Relaxed structures: amorphous SiO2/HfO2 with an oxide layer of 75% Ag and 25% Ac

Each slab has the added oxide between SiO2 below and HfO2 above. Learned potentials melted, quenched and relaxed it. DFT then relaxed only its middle, for up to 12 steps.

A slab (Ac2Ag6Hf24O102Si24), relaxed in r2SCAN:
158
Lattice="10.5 0 0 0 10.5 0 0 0 29" pbc="T T F"
O 3.835 1.949 5.358
O 5.42 7.312 5.357
O 4.566 9.791 5.441
O 7.179 9.641 5.519
O 4.214 4.76 5.605
O 2.009 0.063 5.792
O 0.617 8.298 5.849
O 2.869 7.014 5.896
Si 5.799 8.831 5.923
O 9.753 10.49 5.85
Si 3.579 0.453 6.001
O 0.619 5.64 5.984
Si 4.319 6.324 6.101
O 7.817 1.751 6.208
Si 3.627 3.347 6.204
Si 8.202 0.136 6.33
Si 0.658 9.84 6.346
O 2.006 3.444 6.382
Si 1.352 7.005 6.445
O 9.778 3.491 6.492
Si 0.667 4.243 6.814
Si 8.435 2.931 7.192
O 5.976 8.555 7.516
O 3.978 0.544 7.579
O 4.425 3.103 7.6
O 7.401 4.099 7.715
O 4.625 6.351 7.703
O 8.092 10.269 7.925
O 0.725 9.852 7.955
O 1.272 7.04 8.078
Si 4.677 1.736 8.438
O 0.771 4.534 8.413
Si 5.634 7.336 8.529
O 8.822 2.155 8.559
O 6.238 1.427 8.762
Si 7.788 0.97 8.973
O 6.863 6.361 8.979
Si 6.957 4.734 9.158
Si 0.797 5.97 9.169
Si 1.032 9.902 9.562
O 4.895 7.961 9.796
O 2.426 9.067 9.834
O 3.949 1.754 9.877
O 5.718 4.062 9.862
O 9.923 6.387 9.855
Ag 3.797 4.803 10.039
O 1.168 0.912 10.208
O 8.228 4.499 10.189
O 1.931 5.968 10.343
O 7.986 0.529 10.49
O 10.416 9.171 10.525
Si 3.742 8.648 10.68
Ag 7.65 8.859 10.848
Si 8.982 5.699 11.005
Si 4.219 1.122 11.341
Ag 7.409 2.662 11.298
O 4.364 9.987 11.313
O 7.999 6.755 11.641
Si 1.338 1.3 11.81
O 3.411 7.483 11.803
Si 2.047 6.585 11.887
O 5.545 1.645 12.079
O 9.924 4.954 12.084
O 2.898 1.491 12.183
Si 0.096 9.051 12.167
O 0.696 2.721 12.277
O 0.948 7.661 12.346
O 0.813 10.461 12.597
O 1.951 5.207 12.738
Si 0.591 4.229 12.941
Ag 6.576 6.34 13.12
O 9.379 8.796 13.161
O 6.752 9.034 13.153
Hf 6.272 0.522 13.62
Si 8.074 9.01 14.146
Ag 4.414 8.289 14.25
O 4.533 10.371 14.337
O 4.921 6.255 14.414
O 0.276 4.252 14.502
O 8.01 0.06 14.615
Ag 9.456 6.066 15.035
O 6.01 1.788 15.113
O 7.959 7.866 15.293
Si 4.446 5.824 15.874
O 4.367 4.231 16.018
Hf 4.596 0.739 16.131
O 2.875 1.625 16.379
O 3.027 6.473 16.364
Ac 1.83 4.01 16.534
Ac 6.987 3.862 16.719
O 8.328 5.928 17.134
O 5.556 6.258 17.085
O 5.682 9.752 17.204
O 8.346 2.043 17.295
O 0.577 6.065 17.333
O 3.117 9.398 17.295
O 0.552 2.125 17.428
O 0.568 9.296 17.367
Hf 7.351 7.598 17.475
O 8.288 9.391 17.506
O 5.565 1.993 17.567
Hf 1.736 0.492 17.711
Hf 1.833 7.659 17.676
Hf 7.265 0.55 17.961
O 3.364 4.226 18.668
O 8.585 4.067 18.845
Hf 9.728 2.413 18.924
Hf 9.749 5.704 18.866
Hf 4.518 9.355 18.895
O 3.389 0.763 18.964
Hf 4.605 5.838 18.989
O 3.38 7.475 19
Hf 9.752 9.29 18.987
Hf 4.403 2.553 19.07
O 8.658 7.503 19.072
O 5.94 7.66 19.227
O 0.7 0.465 19.439
O 8.674 0.581 19.379
O 0.554 4.083 19.401
O 5.816 4.144 19.359
O 0.712 7.667 19.409
O 5.914 0.417 19.503
O 4.748 2.342 21.059
O 10.003 2.326 21.06
O 4.752 5.832 21.059
O 10.007 5.83 21.061
O 4.75 9.33 21.052
O 10 9.335 21.055
O 7.282 5.83 21.248
O 2.027 9.335 21.247
O 2.027 2.336 21.259
O 7.276 2.336 21.254
O 2.03 5.833 21.255
O 7.274 9.332 21.258
Hf 0.912 0.584 21.541
Hf 6.164 0.584 21.541
Hf 0.914 4.085 21.546
Hf 6.161 4.085 21.544
Hf 0.914 7.585 21.539
Hf 6.163 7.579 21.54
Hf 3.498 2.336 22.645
Hf 8.748 2.331 22.642
Hf 3.499 5.835 22.644
Hf 8.747 5.83 22.642
Hf 3.498 9.334 22.635
Hf 8.75 9.331 22.64
O 4.79 0.586 23.007
O 10.041 0.579 23.014
O 4.792 4.087 23.019
O 10.041 4.08 23.016
O 4.792 7.585 23.011
O 10.041 7.586 23.008
O 2.351 0.583 23.066
O 7.601 0.585 23.068
O 2.35 4.088 23.076
O 7.6 4.085 23.07
O 2.351 7.588 23.066
O 7.601 7.577 23.068

A slab (Ac2Ag6Hf24O102Si24), relaxed in r2SCAN:
158
Lattice="10.5 0 0 0 10.5 0 0 0 29" pbc="T T F"
O 3.696 0.195 5.354
O 1.957 2.213 5.392
O 0.95 10.071 5.441
O 6.264 9.827 5.555
O 7.103 7.134 5.728
O 8.821 9.131 5.737
Si 2.177 0.62 5.814
O 6.562 4.452 5.822
O 9.173 5.46 5.818
O 1.336 4.87 5.908
O 0.394 7.495 6.069
Si 5.102 0.3 6.211
O 3.919 3.954 6.167
Si 7.304 8.705 6.183
Si 10.387 9.056 6.225
O 5.554 1.892 6.331
Si 2.313 3.588 6.258
Si 7.601 5.665 6.265
Si 0.138 5.901 6.419
Si 5.445 3.518 6.625
O 2.238 0.575 7.423
O 4.855 10.169 7.695
O 2.057 3.175 7.806
O 6.982 8.707 7.796
O 10.259 9.547 7.768
O 7.612 5.646 7.887
O 0.058 5.784 8.034
O 5.776 3.847 8.215
Si 1.889 1.726 8.49
O 4.657 7.613 8.6
Si 5.565 8.991 8.561
O 0.335 1.472 8.887
Si 6.919 4.729 9.019
O 1.978 6.94 8.964
Si 10.296 10.442 9.097
Si 0.684 6.047 9.494
Si 3.462 6.98 9.538
Ag 8.413 7.765 9.471
O 3 1.707 9.716
O 8.057 3.841 9.713
O 8.779 10.495 9.781
O 3.769 5.429 9.853
O 6.006 9.205 10.058
O 6.243 5.626 10.159
O 0.956 4.627 10.273
O 10.207 6.992 10.344
O 0.774 10.096 10.393
O 4.88 3.373 10.9
Si 4.922 4.993 10.9
O 3.393 7.785 10.947
Si 3.937 1.991 11.048
O 4.959 0.694 11.224
Si 8.392 0.433 11.338
Si 8.117 3.509 11.3
O 7.796 1.929 11.384
O 0.79 2.129 11.443
Si 5.724 9.815 11.525
Si 0.663 3.752 11.659
Si 0.723 0.516 11.816
O 9.536 3.929 11.951
O 7.227 10.069 12.056
O 7.108 4.309 12.249
O 9.656 0.304 12.29
O 4.659 5.892 12.261
Ag 10.262 6.887 12.444
Si 4.056 7.447 12.384
O 3.272 2.161 12.45
O 5.116 8.698 12.53
O 1.435 4.388 12.884
O 1.576 10.454 13.023
Ag 6.069 2.014 13.537
O 3.04 7.5 13.618
Hf 8.148 4.915 13.963
Ac 3.319 3.761 14.226
O 9.794 6.141 14.305
Ag 3.392 10.205 14.434
Ag 0.809 0.6 14.944
O 6.771 3.701 14.958
O 7.176 6.228 14.981
O 4.431 1.565 15.109
O 9.398 3.775 15.059
O 4.219 5.926 15.274
Si 3.175 7.169 15.256
O 1.618 6.888 15.741
Hf 0.155 5.161 15.83
O 1.697 3.874 16.047
O 3.813 8.456 16.006
Hf 5.993 5.213 16.226
O 4.604 3.659 16.556
Si 4.615 2.047 16.656
Ac 8.36 2.325 16.691
O 0.156 1.347 16.792
O 5.956 1.392 17.317
O 9.99 6.33 17.395
O 6.313 7.089 17.377
O 3.232 1.635 17.497
O 10.056 8.845 17.515
O 7.149 4.317 17.617
Hf 1.279 2.696 17.724
O 10.055 3.825 17.667
O 3.12 6.604 17.719
Hf 1.241 7.791 17.749
Hf 8.309 7.81 17.878
Hf 4.602 7.997 17.97
O 7.569 9.573 18.341
O 2.369 9.274 18.382
O 4.823 9.735 18.891
O 1.54 4.307 19.108
Hf 3.133 0.449 19.224
Hf 6.42 0.463 19.158
Hf 10.117 5.288 19.24
Ag 10.12 10.334 19.162
O 4.815 4.362 19.297
Hf 3.237 5.427 19.329
O 7.72 2.008 19.407
O 1.456 1.576 19.532
Hf 6.758 3.914 19.535
O 1.153 6.885 19.569
O 8.599 7.044 19.589
O 4.576 7.064 19.731
O 4.793 1.628 19.779
O 8.538 4.433 19.957
O 3.058 0.446 21.332
O 6.563 0.446 21.332
O 10.061 0.445 21.333
O 3.066 5.696 21.332
O 6.567 5.696 21.328
O 10.063 5.695 21.331
O 3.067 2.973 21.532
O 6.568 2.974 21.529
O 10.066 2.973 21.53
O 3.066 8.225 21.526
O 6.564 8.223 21.523
O 10.066 8.223 21.526
Hf 1.315 1.861 21.817
Hf 4.818 1.863 21.816
Hf 8.316 1.861 21.818
Hf 1.316 7.112 21.813
Hf 4.815 7.112 21.811
Hf 8.315 7.111 21.811
Hf 3.067 4.447 22.918
Hf 10.066 4.447 22.918
Hf 6.568 4.451 22.916
Hf 3.064 9.699 22.916
Hf 6.564 9.696 22.915
Hf 10.063 9.698 22.916
O 1.312 0.493 23.29
O 4.812 0.494 23.288
O 8.313 0.494 23.293
O 1.315 3.301 23.346
O 4.819 3.304 23.343
O 8.316 3.304 23.343
O 1.316 5.743 23.287
O 4.818 5.744 23.285
O 8.315 5.747 23.289
O 1.314 8.552 23.338
O 4.815 8.552 23.339
O 8.312 8.553 23.335

A slab (Ac2Ag6Hf24O102Si24), relaxed in r2SCAN:
158
Lattice="10.5 0 0 0 10.5 0 0 0 29" pbc="T T F"
O 8.274 3.358 5.449
O 6.327 1.685 5.53
O 5.627 4.313 5.764
O 10.084 5.055 5.858
O 4.597 10.316 5.89
O 1.891 0.118 5.989
Si 6.782 3.162 6.02
O 0.167 2.249 6.163
Si 9.652 3.538 6.304
O 1.067 7.062 6.31
O 9.02 7.674 6.33
O 9.786 10.264 6.29
O 7.184 9.766 6.392
Si 5.993 0.391 6.458
O 3.271 8.268 6.53
O 3.303 5.57 6.605
Si 3.222 9.884 6.61
Si 0.534 0.724 6.692
Si 10.114 6.482 6.668
Si 8.67 9.215 6.82
Si 4.653 4.762 7.029
Si 2.508 6.942 7.022
O 6.888 3.154 7.649
O 4.352 3.371 7.866
O 9.363 3.619 7.888
O 5.704 0.952 7.981
O 5.41 5.811 7.995
O 3.261 10.345 8.162
O 0.81 0.624 8.322
O 9.987 6.098 8.26
O 8.748 9.251 8.442
Si 5.638 2.513 8.455
O 2.224 7.022 8.615
Si 9.175 4.836 8.926
O 6.569 7.898 8.94
Si 2.168 0.381 9.211
O 7.698 5.417 9.19
Si 6.348 6.304 9.195
O 2.662 4.542 9.624
Si 7.682 8.896 9.652
O 2.605 1.835 9.781
Si 2.194 6.075 9.944
O 5.929 2.819 9.986
O 6.837 10.211 10.232
O 9.606 4.204 10.355
O 2.013 9.873 10.521
Si 2.64 3.226 10.596
O 5.709 6.038 10.636
Ag 0.018 8.924 10.711
O 0.827 5.92 10.832
O 8.547 8.234 10.805
O 3.227 6.824 10.9
O 4.364 0.047 11.324
Si 5.569 2.972 11.548
O 1.34 3.39 11.542
Si 0.171 4.539 11.535
Si 5.986 0.046 11.574
O 3.959 3.191 11.552
Si 2.959 9.983 11.943
O 6.17 1.587 12.184
Si 6.047 5.851 12.195
O 6.317 4.21 12.342
Si 3.368 7.022 12.488
O 7.229 6.817 12.706
O 3.396 8.616 12.673
O 6.398 9.465 12.68
Ag 9.928 7.027 12.82
O 2.068 0.273 13.015
O 10.057 4.678 13.012
O 4.697 6.258 12.988
O 2.026 6.482 13.201
Si 7.36 8.341 13.413
O 8.892 8.86 13.572
Ag 3.288 1.742 13.877
O 4.566 3.375 14.241
Si 1.832 6.484 14.832
O 7.867 4.526 14.928
O 6.709 8.164 14.857
Hf 6.365 3.269 14.965
Ac 0.066 9.988 15.063
Hf 9.891 4.176 15.174
O 1.239 5.027 15.193
O 10.459 2.296 15.313
O 0.715 7.547 15.323
O 7.084 1.501 15.402
O 3.298 6.827 15.412
Ag 5.833 10.184 15.494
Ag 3.15 3.742 15.741
Ag 3.777 1.268 16.641
Ac 7.363 6.957 16.816
O 1.586 0.426 16.863
O 9.598 5.626 16.866
O 6.084 3.33 16.964
O 9.166 0.555 17.109
O 5.308 8.674 17.088
O 9.103 3.18 17.245
O 9.384 8.443 17.156
O 1.824 3.204 17.28
Hf 3.768 7.309 17.309
Hf 7.564 1.846 17.415
O 2.037 8.469 17.354
Hf 0.322 1.87 17.498
O 5.12 5.863 17.647
Hf 0.454 7.086 17.625
O 2.299 5.979 17.791
O 7.102 0.338 18.599
O 3.86 0.308 18.684
Hf 9.061 9.659 18.749
Hf 5.733 4.332 18.772
Hf 9.148 4.53 18.811
O 7.442 5.511 18.817
Hf 2.021 9.864 18.765
Hf 1.988 4.361 18.865
Hf 5.489 9.61 18.863
O 0.292 0.429 19.059
O 0.255 5.683 19.145
O 7.354 2.978 19.229
O 3.868 3.559 19.231
O 7.358 8.407 19.2
O 0.293 3.095 19.276
O 3.872 8.232 19.28
O 0.297 8.375 19.27
O 2.086 4.262 20.926
O 5.587 4.266 20.927
O 9.078 4.266 20.928
O 2.086 9.511 20.921
O 5.587 9.514 20.922
O 9.077 9.515 20.922
O 2.089 1.736 21.116
O 5.591 1.738 21.122
O 9.088 1.739 21.12
O 2.088 6.985 21.118
O 5.588 6.987 21.122
O 9.087 6.988 21.12
Hf 0.339 2.851 21.408
Hf 3.839 2.851 21.408
Hf 7.338 2.856 21.411
Hf 0.339 8.099 21.404
Hf 3.84 8.1 21.405
Hf 7.338 8.105 21.408
Hf 2.089 0.263 22.504
Hf 5.59 0.265 22.508
Hf 9.088 0.266 22.506
Hf 2.089 5.514 22.508
Hf 5.589 5.515 22.512
Hf 9.087 5.516 22.511
O 0.34 1.411 22.933
O 3.838 1.41 22.934
O 7.34 1.412 22.934
O 0.337 4.22 22.879
O 3.838 4.22 22.881
O 7.336 4.222 22.889
O 0.339 6.662 22.934
O 3.838 6.662 22.935
O 7.34 6.664 22.936
O 0.336 9.47 22.874
O 3.838 9.469 22.876
O 7.337 9.471 22.884

A slab (Ac2Ag6Hf24O102Si24), relaxed in r2SCAN:
158
Lattice="10.5 0 0 0 10.5 0 0 0 29" pbc="T T F"
O 10.432 10.447 5.106
O 2.629 0.649 5.207
O 0.204 5.222 5.204
O 7.85 9.579 5.229
O 2.8 4.302 5.323
O 0.784 2.546 5.384
O 5.471 4.987 5.435
O 8.093 5.905 5.395
O 6.049 7.687 5.588
O 9.876 7.841 5.557
O 5.212 10.276 5.603
Si 1.084 0.961 5.687
Si 1.238 4.073 5.785
Si 9.383 9.387 5.799
O 4.524 2.376 5.919
Si 6.55 6.152 5.902
Si 9.622 6.257 5.904
Si 4.257 4.004 6.018
Si 6.425 9.243 5.987
Si 4.026 0.804 6.075
O 1.032 0.646 7.275
O 1.184 4.244 7.397
O 9.28 9.691 7.404
O 6.723 6.075 7.496
O 9.85 6.064 7.523
O 3.598 0.367 7.608
O 4.113 4.438 7.576
O 6.734 9.429 7.589
Si 2.177 0.593 8.397
O 7.815 1.216 8.443
Si 0.467 5.274 8.417
Si 8.024 10.09 8.352
O 5.628 2.714 8.722
Si 4.714 4.024 8.998
O 1.429 6.426 9.012
O 2.109 2.025 9.124
Si 6.697 6.233 9.105
Si 6.958 2.125 9.5
O 1.845 9.999 9.538
O 0.095 4.288 9.611
O 5.654 5.127 9.651
O 6.068 7.603 9.707
O 8.103 5.849 9.81
O 8.289 9.489 9.812
O 7.867 3.309 10.087
O 3.536 3.899 10.11
O 3.587 6.918 10.314
Si 2.676 2.598 10.504
Si 2.007 6.727 10.484
O 4.436 9.437 10.566
Si 4.836 7.863 10.719
O 6.528 1.288 10.825
Si 8.076 4.664 10.957
Si 1.319 9.614 11.031
O 3.73 1.542 11.092
Si 0.497 4.316 11.175
O 1.375 8.027 11.16
Si 8.88 9.293 11.326
O 10.334 10.125 11.348
O 1.43 2.996 11.502
O 1.529 5.535 11.496
Si 3.986 0.05 11.645
O 9.512 4.466 11.772
O 9.03 7.818 11.828
O 2.446 10.166 12.131
O 7.134 5.048 12.179
Si 6.714 0.729 12.339
O 5.138 7.554 12.268
O 7.857 10.107 12.325
O 5.196 0.167 12.721
Ag 5.289 4.17 12.716
O 7.01 1.738 13.573
Ac 8.754 6.494 13.811
O 4.008 2.914 13.938
Si 4.856 7.461 13.868
Ag 2.37 0.961 14.061
O 10.497 4.912 14.135
Ag 9.344 3.066 14.374
O 4.269 6.022 14.409
O 3.921 8.665 14.382
O 6.317 7.337 14.604
Ac 2.17 4.438 14.729
Hf 5.504 2.085 14.931
O 9.528 8.524 15.094
O 1.17 2.256 15.37
O 4.283 0.634 15.59
O 6.154 3.889 15.632
Ag 7.442 9.385 15.673
Hf 5.687 5.895 16.084
O 7.886 5.594 16.246
Hf 3.487 9.409 16.231
O 1.802 7.967 16.472
O 6.605 1.632 16.739
Hf 0.025 8.99 16.656
O 4.263 7.565 16.9
O 1.206 5.046 16.982
O 3.833 4.972 16.992
O 1.772 10.438 16.957
O 9.692 0.284 17.146
Hf 0.59 1.69 17.12
O 9.605 3.076 17.143
O 6.66 7.703 17.178
Hf 7.632 3.539 17.293
Hf 2.534 6.467 17.616
O 6.236 4.944 18.009
Hf 8.171 6.668 18
O 9.707 7.867 18.007
O 4.498 9.885 18.03
Hf 5.854 1.175 18.58
Hf 0.238 4.473 18.656
O 8.826 4.906 18.672
Hf 5.354 8.085 18.693
O 4.344 2.524 18.759
Ag 2.795 0.655 18.93
Hf 4.611 4.502 18.946
O 7.26 2.493 19.037
O 1.22 2.69 18.954
O 3.999 6.485 19.135
O 1.332 6.136 19.237
Ag 8.959 0.731 19.273
O 6.751 9.927 19.262
O 6.922 6.872 19.584
O 5.163 8.361 20.73
O 0.192 4.457 20.862
O 5.322 4.723 20.862
O 0.151 0.924 20.954
O 0.178 8.082 21.025
O 2.618 8.082 21.001
O 2.635 0.964 21.146
O 5.43 1.116 21.058
O 2.696 4.62 21.06
Hf 1.795 2.828 21.288
O 7.89 4.321 21.35
Hf 1.589 6.282 21.306
Hf 6.622 9.777 21.294
Hf 1.507 9.778 21.37
Hf 6.831 6.147 21.477
O 7.866 8.172 21.521
O 7.941 0.688 21.946
Hf 6.743 2.626 22.436
Hf 4.105 8.055 22.415
Hf 9.469 4.506 22.534
Hf 4.225 4.756 22.569
Hf 9.527 7.848 22.572
Hf 4.157 0.869 22.668
Hf 9.702 1.169 22.667
O 3.382 2.833 22.738
O 0.466 2.832 22.813
O 0.275 6.258 22.876
O 2.962 6.373 22.904
O 5.454 6.585 22.851
O 5.401 9.592 22.863
O 8.335 6.198 22.994
O 2.851 9.715 22.977
O 10.374 9.743 23.02
O 8.553 2.778 23.376
O 5.914 4.111 23.355
O 5.683 1.559 23.675

A slab (Ac2Ag6Hf24O102Si24), relaxed in r2SCAN:
158
Lattice="10.5 0 0 0 10.5 0 0 0 29" pbc="T T F"
O 8.019 7.15 5.381
O 6.321 9.27 5.486
O 5.318 6.712 5.632
O 8.17 0.663 5.836
O 4.869 4.063 5.773
O 5.598 1.404 6.008
O 0.346 6.641 6.028
Si 6.573 7.713 5.959
O 3.066 2.214 6.186
Si 6.651 0.181 6.273
O 2.818 5.676 6.279
O 0.367 1.914 6.424
Si 4.449 5.534 6.373
Si 9.285 6.987 6.419
Si 4.62 2.615 6.506
O 8.524 3.012 6.605
Si 9.27 1.555 6.701
O 1.88 10.378 6.751
Si 1.857 1.486 6.983
Si 1.638 6.504 7.03
O 9.398 8.479 7.072
O 8.886 5.684 7.302
O 2.342 7.92 7.35
O 6.735 7.722 7.578
Si 8.494 4.187 7.718
O 6.513 10.289 7.871
O 9.37 0.597 8.024
O 4.791 5.529 7.968
Si 1.972 9.331 7.984
O 4.869 2.918 8.107
Si 9.541 9.507 8.328
O 7.057 4.287 8.418
O 1.124 5.967 8.496
O 2.27 1.735 8.571
O 9.59 3.572 8.746
Si 6.81 8.898 8.688
Si 5.484 4.293 8.763
O 0.569 9.319 8.821
O 3.149 9.835 8.976
Si 0.311 4.67 9.261
O 8.342 9.067 9.323
Si 2.742 0.747 9.793
O 1.509 3.872 10.047
O 5.957 8.513 9.957
O 5.195 4.462 10.331
O 3.87 1.385 10.7
O 10.335 5.392 10.701
O 1.459 0.471 10.769
Si 1.27 4.78 11.394
Ag 9.692 7.377 11.409
O 1.911 8.434 11.361
Ag 8.361 0.176 11.465
O 6.591 6.346 11.544
Si 5.903 7.838 11.452
Ag 5.644 1.013 11.644
O 2.344 5.911 11.637
O 4.345 7.583 11.606
Si 5.856 4.873 11.779
Si 1.114 9.776 11.818
O 10.059 9.422 11.894
O 6.965 3.689 12.014
Si 2.861 7.379 12.14
O 6.566 8.916 12.449
O 1.011 3.911 12.712
Ag 3.257 1.846 12.87
O 4.864 4.853 13.039
O 7.206 1.209 13.101
Si 7.345 2.829 13.337
O 1.74 10.25 13.252
O 8.84 3.309 13.732
O 2.826 7.534 13.705
Si 1.024 4.547 14.209
O 0.38 6.016 14.363
Hf 6.713 9.612 14.373
O 6.379 3.221 14.604
O 2.498 4.92 14.693
Si 1.353 10.018 14.822
O 3.287 2.555 14.937
Hf 4.42 4.2 14.973
O 7.016 7.662 15.012
O 0.351 0.703 15.246
O 0.888 8.529 15.211
O 4.956 8.972 15.157
O 8.471 9.775 15.24
O 0.408 3.46 15.254
Si 9.253 3.581 15.297
Hf 2.125 6.832 15.425
O 5.939 0.754 15.65
O 2.642 10.36 15.765
O 4.128 6.192 15.929
O 8.696 4.888 15.961
O 8.673 2.309 16.097
Ac 9.213 7.308 16.059
Hf 5.629 7.375 16.435
Hf 1.995 1.982 16.575
Hf 6.667 2.44 16.553
Hf 4.438 10.322 16.632
Hf 9.351 0.326 16.71
O 5.187 3.75 16.807
O 1.016 6.544 17.133
O 3.73 1.448 17.522
O 7.124 6.594 17.56
O 7.506 0.831 17.688
O 0.506 1.106 17.725
O 4.927 8.736 17.717
O 2.039 3.484 17.774
O 9.739 9.246 17.797
O 7.313 3.404 18.544
Hf 7.427 5.388 19.104
Hf 0.768 6.703 19.112
Ac 3.959 3.325 19.294
O 1.478 8.502 19.257
Hf 0.573 10.275 19.349
Hf 7.506 1.63 19.49
Ag 0.69 3.348 19.579
Ag 3.877 8.559 19.648
O 9.31 6.036 19.672
O 9.295 0.797 19.898
O 2.102 0.858 19.903
O 5.676 1.259 19.872
O 2.211 5.73 19.861
O 5.709 5.661 19.856
O 0.472 4.561 21.515
O 3.967 4.562 21.517
O 7.476 4.565 21.517
O 0.467 9.812 21.51
O 3.977 9.813 21.511
O 7.471 9.814 21.51
O 0.475 1.84 21.698
O 3.97 1.841 21.703
O 7.473 1.84 21.703
O 0.473 7.086 21.708
O 3.972 7.088 21.705
O 7.47 7.089 21.706
Hf 2.222 0.723 21.989
Hf 5.721 0.723 21.991
Hf 9.223 0.721 21.99
Hf 2.221 5.969 22
Hf 5.721 5.973 21.997
Hf 9.221 5.97 22
Hf 0.474 3.305 23.096
Hf 3.971 3.305 23.098
Hf 7.475 3.305 23.096
Hf 0.472 8.556 23.095
Hf 3.973 8.557 23.094
Hf 7.471 8.56 23.095
O 2.221 2.153 23.523
O 5.721 2.159 23.519
O 9.225 2.156 23.517
O 2.217 4.596 23.474
O 5.722 4.599 23.468
O 9.226 4.598 23.474
O 2.224 7.406 23.526
O 5.72 7.409 23.523
O 9.22 7.408 23.523
O 2.219 9.847 23.457
O 5.724 9.852 23.466
O 9.221 9.85 23.465

A slab (Ac2Ag6Hf24O102Si24), relaxed in r2SCAN:
158
Lattice="10.5 0 0 0 10.5 0 0 0 29" pbc="T T F"
O 1.223 1.496 5.438
O 0.797 4.043 5.43
O 8.543 4.627 5.406
O 10.306 6.548 5.428
O 3.434 2.932 5.722
O 5.775 4.204 5.667
O 0.224 9.252 5.766
Si 10.056 5 5.911
Si 1.808 2.898 6.046
Si 1.114 0.074 6.219
Si 7.151 4.893 6.23
O 6.842 6.506 6.263
O 2.092 7.518 6.259
Si 0.482 7.724 6.311
O 2.669 10.062 6.272
Si 4.738 3.371 6.625
O 4.549 8.046 6.568
Si 3.081 8.616 6.906
Si 5.918 7.465 7.199
O 5.706 2.26 7.395
O 10.038 4.964 7.542
O 0.391 0.531 7.587
O 1.788 3.089 7.684
O 7.397 4.171 7.677
O 6.677 8.809 7.681
O 8.363 1.619 7.772
O 4.088 4.281 7.821
O 0.072 7.45 7.886
Si 7.131 2.637 8.162
Si 9.507 0.617 8.394
O 1.87 5.605 8.546
O 5.611 6.534 8.492
O 2.691 8.867 8.472
O 8.942 9.605 8.499
Si 2.647 4.184 8.556
Si 0.286 5.98 8.567
Si 7.537 9.067 9.027
O 7.85 7.528 9.57
O 6.905 2.388 9.718
Si 6.683 6.429 9.764
O 9.817 1.266 9.883
O 2.514 3.72 10.097
O 10.201 6.059 10.054
Si 2.621 8.704 10.076
O 7.347 5.05 10.249
O 6.887 9.839 10.238
O 1.144 8.247 10.575
O 3.555 7.554 10.711
O 3.149 10.108 10.658
O 5.945 6.945 11.133
Si 6.587 1.893 11.213
Si 0.41 6.937 11.245
O 5.111 1.303 11.324
Si 9.453 1.869 11.341
O 9.11 3.474 11.434
Si 2.495 4.534 11.507
O 4.011 5.115 11.568
Si 7.731 4.349 11.68
Si 4.438 6.672 11.696
O 7.998 1.15 11.811
O 1.531 5.833 11.771
Si 4.039 0.214 11.874
O 6.57 3.271 12.072
O 0.224 1.56 12.314
O 9.87 7.467 12.352
Ac 7.359 8.92 12.437
O 2.101 3.447 12.616
O 4.912 9.656 12.702
O 2.87 0.921 12.796
O 7.663 5.364 12.929
Si 1.642 1.96 13.061
O 4.652 6.921 13.264
Ag 0.28 7.216 14.246
Hf 6.215 5.699 14.32
Ag 3.594 9.263 14.525
O 1.405 1.966 14.648
Ag 3.06 6.622 14.619
O 6.698 7.592 14.698
O 7.648 9.886 14.752
O 4.6 4.753 14.91
Si 6.802 8.863 15.706
Ag 9.136 0.314 15.845
O 5.286 2.247 15.776
O 1.454 6.737 15.932
O 5.317 9.505 16.026
O 6.822 5.122 16.093
Hf 1.603 2.236 16.579
Ag 8.676 3.601 16.552
Hf 5.016 4.005 16.734
O 2.941 3.717 16.911
Ag 1.903 9.004 16.868
Hf 5.106 0.8 16.955
O 0.112 1.004 17.087
O 0.417 3.845 17.081
O 7.433 8.433 17.129
O 3.039 0.727 17.3
Hf 1.896 5.541 17.457
O 4.015 5.862 17.534
O 7.005 0.575 17.736
O 6.876 3.494 18.039
O 10.366 5.996 18.133
O 0.068 9.181 18.351
O 4.854 2.203 18.527
Ac 7.26 5.968 18.525
O 2.118 7.294 18.764
O 1.435 2.281 18.962
Hf 7.098 9.254 19.005
Hf 10.484 0.572 19.054
O 9.175 2.319 19.079
Hf 10.459 3.972 19.136
O 5.593 7.893 19.11
Hf 7.132 1.908 19.226
Hf 3.172 1.408 19.336
Hf 4.032 6.768 19.338
Hf 0.003 7.513 19.375
O 8.54 7.842 19.522
O 1.723 4.868 19.644
O 5.508 0.011 19.717
O 5.207 5.212 19.778
O 1.881 10.404 19.784
O 8.599 10.496 19.76
O 8.869 4.878 19.855
O 0.042 1.197 21.362
O 3.549 1.193 21.357
O 7.054 1.194 21.357
O 0.052 6.449 21.371
O 3.558 6.448 21.362
O 7.053 6.446 21.366
O 3.553 3.92 21.548
O 0.049 3.923 21.56
O 7.052 3.919 21.557
O 0.047 9.168 21.563
O 3.548 9.168 21.556
O 7.052 9.166 21.558
Hf 1.803 5.039 21.846
Hf 5.303 5.037 21.845
Hf 1.798 10.285 21.845
Hf 5.301 10.282 21.839
Hf 8.798 10.286 21.846
Hf 8.8 5.038 21.852
Hf 7.049 2.446 22.943
Hf 0.048 2.45 22.947
Hf 3.55 2.45 22.939
Hf 3.551 7.699 22.949
Hf 0.05 7.702 22.956
Hf 7.05 7.699 22.953
O 1.798 1.158 23.313
O 5.301 1.154 23.308
O 8.796 1.155 23.32
O 1.808 6.407 23.321
O 5.301 6.404 23.322
O 8.799 6.406 23.328
O 1.803 3.599 23.368
O 5.297 3.596 23.369
O 8.798 3.597 23.376
O 1.8 8.85 23.377
O 5.3 8.848 23.372
O 8.798 8.849 23.381
